Relaxed structures: I41/a CaMoO4(001) on Fm-3m BaTe(100)

1 cell of CaMoO4(001) on 1 of BaTe(100), with [010] along [011]; the film is strained by −4.7% and −4.7% in the plane and +4.1% along its normal. The learned potential PET-MAD placed the film on the substrate, for up to three pairs of terminations. DFT then relaxed up to 6 Å on each side of the interface, with the rest of the substrate held and the rest of the film rigid, and the same atoms of each slab alone.

The interface (6 Ba, 7 Ca, 7 Mo, 28 O and 6 Te atoms), relaxed in r2SCAN+rVV10:
54
Lattice="4.9642 0 0 0 4.9642 0 0 0 53.76" pbc="T T F"
Te 0.005 0.005 7.057
Ba 2.488 2.485 7.137
Ba 0.006 0.006 10.538
Te 2.486 2.489 10.559
Te 0 0 14.06
Ba 2.482 2.482 14.06
Ba 0 0 17.57
Te 2.482 2.482 17.57
Ba 2.483 2.474 21.075
Te 0.001 4.957 21.085
Te 2.485 2.467 24.558
Ba 0.002 4.95 24.589
O 4.208 1.1 27.132
O 0.76 3.829 27.131
Ca 2.481 2.461 27.895
Mo 0 4.944 28.249
O 1.309 0.871 29.079
O 3.654 4.05 29.074
O 3.787 1.582 29.932
O 1.178 3.337 29.93
Mo 0.002 2.458 30.923
Ca 2.483 4.941 30.969
O 0.806 1.256 31.938
O 4.164 3.665 31.935
O 3.287 1.24 32.89
O 1.684 3.68 32.895
Mo 2.485 2.457 33.89
Ca 0.002 4.941 33.888
O 1.268 1.65 34.888
O 3.711 3.256 34.881
O 3.709 0.773 35.837
O 1.268 4.132 35.833
Ca 0.002 2.457 36.832
Mo 2.484 4.94 36.831
O 1.684 1.198 37.826
O 3.287 3.722 37.83
O 4.166 1.198 38.781
O 0.804 3.722 38.775
Ca 2.484 2.459 39.773
Mo 0.003 4.939 39.775
O 1.229 0.774 40.766
O 3.75 4.132 40.773
O 3.729 1.661 41.738
O 1.246 3.245 41.741
Mo 0.002 2.458 42.715
Ca 2.483 4.94 42.741
O 0.8 1.228 43.701
O 4.164 3.688 43.7
O 3.311 1.205 44.719
O 1.655 3.711 44.717
Ca 4.963 4.938 45.617
Mo 2.48 2.457 45.675
O 1.301 1.613 46.662
O 3.652 3.304 46.664

The strained slab of I41/a CaMoO4(001) alone (7 Ca, 7 Mo and 28 O atoms), relaxed in r2SCAN+rVV10:
42
Lattice="4.9642 0 0 0 4.9642 0 0 0 33.6" pbc="T T F"
O 4.129 1.135 6.993
O 0.846 3.772 6.992
Ca 2.487 2.453 8.023
Mo 0.006 4.935 7.994
O 1.261 0.807 8.947
O 3.716 4.096 8.947
O 3.744 1.643 9.933
O 1.234 3.257 9.935
Mo 0.005 2.451 10.918
Ca 2.487 4.934 10.904
O 0.798 1.216 11.902
O 4.178 3.689 11.898
O 3.289 1.232 12.86
O 1.686 3.672 12.866
Mo 2.487 2.449 13.86
Ca 0.004 4.933 13.858
O 1.27 1.642 14.858
O 3.713 3.248 14.851
O 3.712 0.765 15.807
O 1.271 4.124 15.803
Ca 0.005 2.449 16.802
Mo 2.487 4.932 16.801
O 1.686 1.19 17.796
O 3.29 3.714 17.8
O 0.807 3.714 18.745
O 4.168 1.19 18.751
Ca 2.486 2.451 19.744
Mo 0.005 4.931 19.745
O 1.231 0.766 20.737
O 3.752 4.125 20.743
O 3.732 1.653 21.709
O 1.249 3.237 21.711
Mo 0.004 2.451 22.686
Ca 2.485 4.932 22.711
O 0.802 1.22 23.671
O 4.167 3.68 23.67
O 3.313 1.197 24.689
O 1.657 3.703 24.687
Mo 2.482 2.449 25.645
Ca 0.001 4.93 25.587
O 1.304 1.605 26.632
O 3.655 3.296 26.634
